Relaxed structures: Fm-3m Co2FeAl(111) on P-3m1 BaMg2Sb2(0001)

4 cells of Co2FeAl(111) on 3 of BaMg2Sb2(0001), with [1-10] along [1-100]; the film is strained by +3.6% and +3.6% in the plane and −4.0% along its normal. The learned potential PET-MAD placed the film on the substrate, for up to three pairs of terminations. DFT then relaxed up to 6 Å on each side of the interface, with the rest of the substrate held and the rest of the film rigid, and the same atoms of each slab alone.

The interface (16 Al, 9 Ba, 32 Co, 16 Fe, 18 Mg and 18 Sb atoms), relaxed in r2SCAN+rVV10:
109
Lattice="0 8.2721 0 -7.1638 -4.136 0 0 0 50.4" pbc="T T F"
Mg -4.78 -2.755 7.6
Mg -2.392 1.381 7.6
Mg -0.004 5.517 7.6
Sb -2.39 -1.378 8.133
Sb -4.778 2.758 8.133
Sb -0.002 2.758 8.133
Ba -7.162 -4.133 10.438
Ba -4.774 0.003 10.438
Ba -2.387 4.139 10.438
Sb -4.776 -2.757 12.62
Sb -2.388 1.379 12.62
Sb 0 5.515 12.62
Mg -2.388 -1.379 13.498
Mg -4.776 2.757 13.498
Mg 0 2.757 13.498
Mg -4.776 -2.757 15.516
Mg -2.388 1.379 15.516
Mg 0 5.515 15.516
Sb -2.388 -1.379 16.393
Sb -4.776 2.757 16.393
Sb 0 2.757 16.393
Ba -4.776 0 18.581
Ba 0 0 18.581
Ba -2.388 4.136 18.581
Sb -4.776 -2.757 20.769
Sb -2.388 1.379 20.769
Sb 0 5.515 20.769
Mg -2.388 -1.379 21.647
Mg -4.776 2.757 21.647
Mg 0 2.757 21.647
Mg -4.776 -2.757 23.665
Mg -2.388 1.379 23.665
Mg 0 5.515 23.665
Sb -2.388 -1.379 24.542
Sb -4.776 2.757 24.542
Sb 0 2.757 24.542
Ba -0.141 0.005 26.732
Ba -4.699 0.121 26.736
Ba -2.321 4.008 26.735
Sb -4.778 5.513 28.414
Sb -0.002 5.511 28.938
Sb -2.378 1.395 29.803
Mg -6 -0.875 30.059
Mg -5.794 3.51 30.059
Mg -2.532 5.626 30.061
Co -1.17 -0.619 31.002
Co -4.727 1.32 31.003
Co -1.261 3.442 31.008
Co -4.774 5.515 31.127
Fe -7.161 1.383 31.829
Fe -7.151 -2.746 31.893
Fe -3.58 -0.703 31.904
Fe -3.591 3.455 31.892
Co -2.386 1.38 32.548
Co -5.976 -0.681 32.594
Co -5.966 3.443 32.593
Co -2.378 5.523 32.595
Al -1.188 -0.684 33.426
Al -4.773 1.381 33.426
Al -1.195 3.449 33.427
Al -4.774 -2.754 33.474
Co -3.575 -0.682 34.245
Co -7.162 1.38 34.203
Co -0.005 1.383 34.243
Co -3.578 3.442 34.243
Fe -5.971 -0.685 35.048
Fe -2.387 1.38 35.029
Fe -5.972 3.445 35.048
Fe -2.382 5.514 35.048
Co -4.775 -2.758 35.849
Co -4.777 1.379 35.837
Co -1.192 3.449 35.836
Co -1.192 7.581 35.837
Al -3.583 -0.692 36.674
Al -0.001 1.376 36.674
Al -3.583 3.444 36.674
Al -0.001 5.512 36.674
Co -5.971 -0.692 37.456
Co -2.389 1.376 37.456
Co -5.971 3.444 37.456
Co -2.389 5.512 37.456
Fe -4.777 1.376 38.238
Fe -1.195 3.444 38.238
Fe -4.777 5.512 38.238
Fe -1.195 7.58 38.238
Co -3.583 -0.692 39.02
Co -0.001 1.376 39.02
Co -3.583 3.444 39.02
Co -0.001 5.512 39.02
Al -5.971 -0.692 39.802
Al -2.389 1.376 39.802
Al -5.971 3.444 39.802
Al -2.389 5.512 39.802
Co -4.777 1.376 40.584
Co -1.195 3.444 40.584
Co -4.777 5.512 40.584
Co -1.195 7.58 40.584
Fe -3.583 -0.692 41.366
Fe -0.001 1.376 41.366
Fe -3.583 3.444 41.366
Fe -0.001 5.512 41.366
Co -5.971 -0.692 42.148
Co -2.389 1.376 42.148
Co -5.971 3.444 42.148
Co -2.389 5.512 42.148
Al -4.777 1.376 42.93
Al -1.195 3.444 42.93
Al -4.777 5.512 42.93
Al -1.195 7.58 42.93

The strained slab of Fm-3m Co2FeAl(111) alone (16 Al, 32 Co and 16 Fe atoms), relaxed in r2SCAN+rVV10:
64
Lattice="0 8.2721 0 -7.1638 -4.136 0 0 0 25.6" pbc="T T F"
Co -4.778 1.367 6.855
Co -1.196 3.435 6.855
Co -4.778 5.503 6.855
Co -1.196 7.571 6.855
Fe -3.581 -0.695 7.65
Fe 0.001 1.373 7.65
Fe -3.581 3.441 7.65
Fe 0.001 5.51 7.65
Co -5.968 -0.686 8.215
Co -2.386 1.382 8.215
Co -5.968 3.45 8.215
Co -2.386 5.518 8.215
Al -4.774 1.378 9.196
Al -1.192 3.446 9.196
Al -4.774 5.514 9.196
Al -1.192 7.582 9.196
Co -7.161 -2.757 9.97
Co -3.579 -0.689 9.97
Co -7.161 1.379 9.97
Co -3.579 3.447 9.97
Fe -5.967 -0.689 10.761
Fe -2.385 1.379 10.761
Fe -5.967 3.447 10.761
Fe -2.385 5.515 10.761
Co -4.772 -2.756 11.572
Co -1.19 -0.688 11.572
Co -4.772 1.38 11.572
Co -1.19 3.448 11.572
Al -7.16 -2.755 12.409
Al -3.578 -0.687 12.409
Al -7.16 1.381 12.409
Al -3.578 3.449 12.409
Co -5.966 -0.687 13.191
Co -2.384 1.381 13.191
Co -5.966 3.449 13.191
Co -2.384 5.517 13.191
Fe -4.772 -2.755 13.973
Fe -1.19 -0.687 13.973
Fe -4.772 1.381 13.973
Fe -1.19 3.449 13.973
Co -7.16 -2.755 14.755
Co -3.578 -0.687 14.755
Co -7.16 1.381 14.755
Co -3.578 3.449 14.755
Al -5.966 -0.687 15.537
Al -2.384 1.381 15.537
Al -5.966 3.449 15.537
Al -2.384 5.517 15.537
Co -4.772 -2.755 16.319
Co -1.19 -0.687 16.319
Co -4.772 1.381 16.319
Co -1.19 3.449 16.319
Fe -7.16 -2.755 17.101
Fe -3.578 -0.687 17.101
Fe -7.16 1.381 17.101
Fe -3.578 3.449 17.101
Co -5.966 -0.687 17.883
Co -2.384 1.381 17.883
Co -5.966 3.449 17.883
Co -2.384 5.517 17.883
Al -4.772 -2.755 18.665
Al -1.19 -0.687 18.665
Al -4.772 1.381 18.665
Al -1.19 3.449 18.665

The interface (16 Al, 9 Ba, 32 Co, 16 Fe, 18 Mg and 18 Sb atoms), relaxed in r2SCAN+rVV10:
109
Lattice="0 8.2721 0 -7.1638 -4.136 0 0 0 50.4" pbc="T T F"
Mg -4.78 -2.755 7.59
Mg -2.392 1.381 7.59
Mg -0.004 5.517 7.59
Sb -2.39 -1.378 8.123
Sb -4.778 2.758 8.123
Sb -0.002 2.758 8.123
Ba -7.162 -4.133 10.428
Ba -4.774 0.003 10.428
Ba -2.387 4.139 10.428
Sb -4.776 -2.757 12.61
Sb -2.388 1.379 12.61
Sb 0 5.515 12.61
Mg -2.388 -1.379 13.488
Mg -4.776 2.757 13.488
Mg 0 2.757 13.488
Mg -4.776 -2.757 15.506
Mg -2.388 1.379 15.506
Mg 0 5.515 15.506
Sb -2.388 -1.379 16.384
Sb -4.776 2.757 16.384
Sb 0 2.757 16.384
Ba -4.776 0 18.571
Ba 0 0 18.571
Ba -2.388 4.136 18.571
Sb -4.776 -2.757 20.759
Sb -2.388 1.379 20.759
Sb 0 5.515 20.759
Mg -2.388 -1.379 21.637
Mg -4.776 2.757 21.637
Mg 0 2.757 21.637
Mg -4.776 -2.757 23.655
Mg -2.388 1.379 23.655
Mg 0 5.515 23.655
Sb -2.388 -1.379 24.532
Sb -4.776 2.757 24.532
Sb 0 2.757 24.532
Ba -4.904 -0.03 26.632
Ba -7.094 4.049 26.72
Ba -2.313 4.321 26.821
Sb -2.477 1.377 28.347
Sb -4.873 -2.732 29.022
Sb -0.17 5.57 29.892
Mg -3.555 -0.517 30.045
Mg -3.839 3.151 30.001
Mg -0.319 1.555 30.051
Fe -6.102 -0.633 31.308
Fe -6.177 3.524 31.304
Fe -2.621 5.496 31.261
Fe -2.543 1.419 31.413
Co -4.972 -2.71 31.895
Co -1.376 -0.68 31.855
Co -4.988 1.432 31.867
Co -1.349 3.508 31.86
Al -3.763 -0.642 32.796
Al -0.194 1.42 32.804
Al -3.766 3.483 32.78
Al -0.196 5.56 32.837
Co -6.154 -0.642 33.584
Co -2.584 1.423 33.641
Co -6.157 3.486 33.581
Co -2.586 5.55 33.564
Fe -4.971 -2.713 34.413
Fe -1.389 -0.648 34.42
Fe -4.971 1.426 34.427
Fe -1.386 3.494 34.422
Co -3.78 -0.642 35.204
Co -0.195 1.429 35.207
Co -3.777 3.498 35.196
Co -0.196 5.565 35.213
Al -6.167 -0.645 36.027
Al -2.585 1.427 36.041
Al -6.165 3.498 36.022
Al -2.588 5.562 36.017
Co -4.974 -2.71 36.849
Co -1.393 -0.642 36.849
Co -4.974 1.426 36.849
Co -1.393 3.494 36.849
Fe -3.78 -0.642 37.631
Fe -0.199 1.426 37.631
Fe -3.78 3.494 37.631
Fe -0.199 5.562 37.631
Co -6.168 -0.642 38.413
Co -2.587 1.426 38.413
Co -6.168 3.494 38.413
Co -2.587 5.562 38.413
Al -4.974 -2.71 39.195
Al -1.393 -0.642 39.195
Al -4.974 1.426 39.195
Al -1.393 3.494 39.195
Co -3.78 -0.642 39.977
Co -0.199 1.426 39.977
Co -3.78 3.494 39.977
Co -0.199 5.562 39.977
Fe -6.168 -0.642 40.759
Fe -2.587 1.426 40.759
Fe -6.168 3.494 40.759
Fe -2.587 5.562 40.759
Co -4.974 -2.71 41.541
Co -1.393 -0.642 41.541
Co -4.974 1.426 41.541
Co -1.393 3.494 41.541
Al -3.78 -0.642 42.323
Al -0.199 1.426 42.323
Al -3.78 3.494 42.323
Al -0.199 5.562 42.323
Co -6.168 -0.642 43.105
Co -2.587 1.426 43.105
Co -6.168 3.494 43.105
Co -2.587 5.562 43.105

The strained slab of Fm-3m Co2FeAl(111) alone (16 Al, 32 Co and 16 Fe atoms), relaxed in r2SCAN+rVV10:
64
Lattice="0 8.2721 0 -7.1638 -4.136 0 0 0 25.6" pbc="T T F"
Fe -5.954 -0.351 6.892
Fe -2.372 1.717 6.892
Fe -5.954 3.785 6.892
Fe -2.372 5.853 6.892
Co -4.763 -2.424 7.564
Co -1.181 -0.356 7.564
Co -4.763 1.712 7.564
Co -1.181 3.78 7.564
Al -7.15 -2.422 8.318
Al -3.568 -0.354 8.318
Al -7.15 1.714 8.318
Al -3.568 3.782 8.318
Co -5.955 -0.351 9.142
Co -2.373 1.717 9.142
Co -5.955 3.784 9.142
Co -2.373 5.853 9.142
Fe -4.761 -2.421 10.003
Fe -1.179 -0.353 10.003
Fe -4.761 1.715 10.003
Fe -1.179 3.783 10.003
Co -7.148 -2.419 10.765
Co -3.566 -0.351 10.765
Co -7.148 1.717 10.765
Co -3.566 3.785 10.765
Al -5.955 -0.353 11.577
Al -2.373 1.715 11.577
Al -5.955 3.783 11.577
Al -2.373 5.851 11.577
Co -4.762 -2.423 12.409
Co -1.18 -0.355 12.409
Co -4.762 1.713 12.409
Co -1.18 3.781 12.409
Fe -7.15 -2.423 13.191
Fe -3.568 -0.355 13.191
Fe -7.15 1.713 13.191
Fe -3.568 3.781 13.191
Co -5.956 -0.355 13.973
Co -2.374 1.713 13.973
Co -5.956 3.781 13.973
Co -2.374 5.85 13.973
Al -4.762 -2.423 14.755
Al -1.18 -0.355 14.755
Al -4.762 1.713 14.755
Al -1.18 3.781 14.755
Co -7.15 -2.423 15.537
Co -3.568 -0.355 15.537
Co -7.15 1.713 15.537
Co -3.568 3.781 15.537
Fe -5.956 -0.355 16.319
Fe -2.374 1.713 16.319
Fe -5.956 3.781 16.319
Fe -2.374 5.85 16.319
Co -4.762 -2.423 17.101
Co -1.18 -0.355 17.101
Co -4.762 1.713 17.101
Co -1.18 3.781 17.101
Al -7.15 -2.423 17.883
Al -3.568 -0.355 17.883
Al -7.15 1.713 17.883
Al -3.568 3.781 17.883
Co -5.956 -0.355 18.665
Co -2.374 1.713 18.665
Co -5.956 3.781 18.665
Co -2.374 5.85 18.665

The interface (16 Al, 9 Ba, 32 Co, 16 Fe, 18 Mg and 18 Sb atoms), relaxed in r2SCAN+rVV10:
109
Lattice="0 8.2721 0 -7.1638 -4.136 0 0 0 50.4" pbc="T T F"
Mg -4.78 -2.755 7.365
Mg -2.392 1.381 7.365
Mg -0.004 5.517 7.365
Sb -2.39 -1.378 7.898
Sb -4.778 2.758 7.898
Sb -0.002 2.758 7.898
Ba -7.162 -4.133 10.203
Ba -4.774 0.003 10.203
Ba -2.387 4.139 10.203
Sb -4.776 -2.757 12.385
Sb -2.388 1.379 12.385
Sb 0 5.515 12.385
Mg -2.388 -1.379 13.263
Mg -4.776 2.757 13.263
Mg 0 2.757 13.263
Mg -4.776 -2.757 15.281
Mg -2.388 1.379 15.281
Mg 0 5.515 15.281
Sb -2.388 -1.379 16.159
Sb -4.776 2.757 16.159
Sb 0 2.757 16.159
Ba -4.776 0 18.346
Ba 0 0 18.346
Ba -2.388 4.136 18.346
Sb -4.776 -2.757 20.534
Sb -2.388 1.379 20.534
Sb 0 5.515 20.534
Mg -2.388 -1.379 21.412
Mg -4.776 2.757 21.412
Mg 0 2.757 21.412
Mg -4.776 -2.757 23.43
Mg -2.388 1.379 23.43
Mg 0 5.515 23.43
Sb -2.388 -1.379 24.308
Sb -4.776 2.757 24.308
Sb 0 2.757 24.308
Ba -4.853 0.039 26.489
Ba -7.149 4.086 26.465
Ba -2.303 4.183 26.535
Sb -4.67 -2.67 28.549
Sb -2.598 1.478 28.527
Sb -7.013 1.419 29.186
Mg -2.373 -1.149 29.528
Mg -0.094 1.484 29.666
Mg -4.765 3.133 29.89
Al -3.548 1.029 31.253
Al -3.679 5.458 31.313
Al -0.099 3.567 31.357
Al -0.2 7.449 31.368
Co -5.97 1.35 31.91
Co -6.168 -2.825 31.976
Co -2.55 3.327 31.981
Co -2.495 -0.863 32.141
Fe -4.888 -0.764 32.781
Fe -1.297 1.269 32.804
Fe -4.88 3.369 32.752
Fe -1.358 5.395 32.793
Co -3.701 1.283 33.608
Co -3.714 5.421 33.648
Co -0.116 3.356 33.657
Co -0.115 7.481 33.67
Al -6.091 -2.851 34.43
Al -6.081 1.29 34.398
Al -2.51 3.351 34.431
Al -2.505 -0.782 34.484
Co -4.901 -0.78 35.206
Co -1.311 1.292 35.205
Co -4.897 3.357 35.199
Co -1.3 5.413 35.213
Fe -3.7 1.29 36.021
Fe -0.116 3.355 36.039
Fe -3.701 5.419 36.036
Fe -0.11 7.485 36.043
Co -6.083 -2.847 36.864
Co -2.501 -0.779 36.864
Co -6.083 1.289 36.864
Co -2.501 3.357 36.864
Al -4.889 -0.779 37.646
Al -1.307 1.289 37.646
Al -4.889 3.357 37.646
Al -1.307 5.426 37.646
Co -3.695 1.289 38.428
Co -0.113 3.357 38.428
Co -3.695 5.425 38.428
Co -0.113 7.494 38.428
Fe -6.083 -2.847 39.21
Fe -2.501 -0.779 39.21
Fe -6.083 1.289 39.21
Fe -2.501 3.357 39.21
Co -4.889 -0.779 39.992
Co -1.307 1.289 39.992
Co -4.889 3.357 39.992
Co -1.307 5.426 39.992
Al -3.695 1.289 40.774
Al -0.113 3.357 40.774
Al -3.695 5.425 40.774
Al -0.113 7.494 40.774
Co -6.083 -2.847 41.556
Co -2.501 -0.779 41.556
Co -6.083 1.289 41.556
Co -2.501 3.357 41.556
Fe -4.889 -0.779 42.337
Fe -1.307 1.289 42.337
Fe -4.889 3.357 42.337
Fe -1.307 5.426 42.337
Co -3.695 1.289 43.12
Co -0.113 3.357 43.12
Co -3.695 5.425 43.12
Co -0.113 7.494 43.12

The strained slab of Fm-3m Co2FeAl(111) alone (16 Al, 32 Co and 16 Fe atoms), relaxed in r2SCAN+rVV10:
64
Lattice="0 8.2721 0 -7.1638 -4.136 0 0 0 25.6" pbc="T T F"
Al -3.691 1.297 6.879
Al -0.109 3.366 6.879
Al -3.691 5.434 6.879
Al -0.109 7.502 6.879
Co -6.073 -2.827 7.569
Co -2.491 -0.759 7.569
Co -6.073 1.309 7.569
Co -2.491 3.377 7.569
Fe -4.88 -0.762 8.319
Fe -1.298 1.306 8.319
Fe -4.88 3.373 8.319
Fe -1.298 5.442 8.319
Co -3.684 1.31 9.207
Co -0.102 3.378 9.207
Co -3.683 5.446 9.207
Co -0.102 7.514 9.207
Al -6.07 -2.824 9.987
Al -2.488 -0.756 9.987
Al -6.07 1.312 9.987
Al -2.488 3.381 9.987
Co -4.877 -0.756 10.745
Co -1.295 1.312 10.745
Co -4.877 3.38 10.745
Co -1.295 5.448 10.745
Fe -3.686 1.307 11.59
Fe -0.104 3.375 11.59
Fe -3.686 5.443 11.59
Fe -0.104 7.511 11.59
Co -6.073 -2.828 12.409
Co -2.491 -0.76 12.409
Co -6.073 1.308 12.409
Co -2.491 3.376 12.409
Al -4.879 -0.76 13.191
Al -1.297 1.308 13.191
Al -4.879 3.376 13.191
Al -1.297 5.444 13.191
Co -3.685 1.308 13.973
Co -0.103 3.376 13.973
Co -3.685 5.444 13.973
Co -0.103 7.512 13.973
Fe -6.073 -2.828 14.755
Fe -2.491 -0.76 14.755
Fe -6.073 1.308 14.755
Fe -2.491 3.376 14.755
Co -4.879 -0.76 15.537
Co -1.297 1.308 15.537
Co -4.879 3.376 15.537
Co -1.297 5.444 15.537
Al -3.685 1.308 16.319
Al -0.103 3.376 16.319
Al -3.685 5.444 16.319
Al -0.103 7.512 16.319
Co -6.073 -2.828 17.101
Co -2.491 -0.76 17.101
Co -6.073 1.308 17.101
Co -2.491 3.376 17.101
Fe -4.879 -0.76 17.883
Fe -1.297 1.308 17.883
Fe -4.879 3.376 17.883
Fe -1.297 5.444 17.883
Co -3.685 1.308 18.665
Co -0.103 3.376 18.665
Co -3.685 5.444 18.665
Co -0.103 7.512 18.665
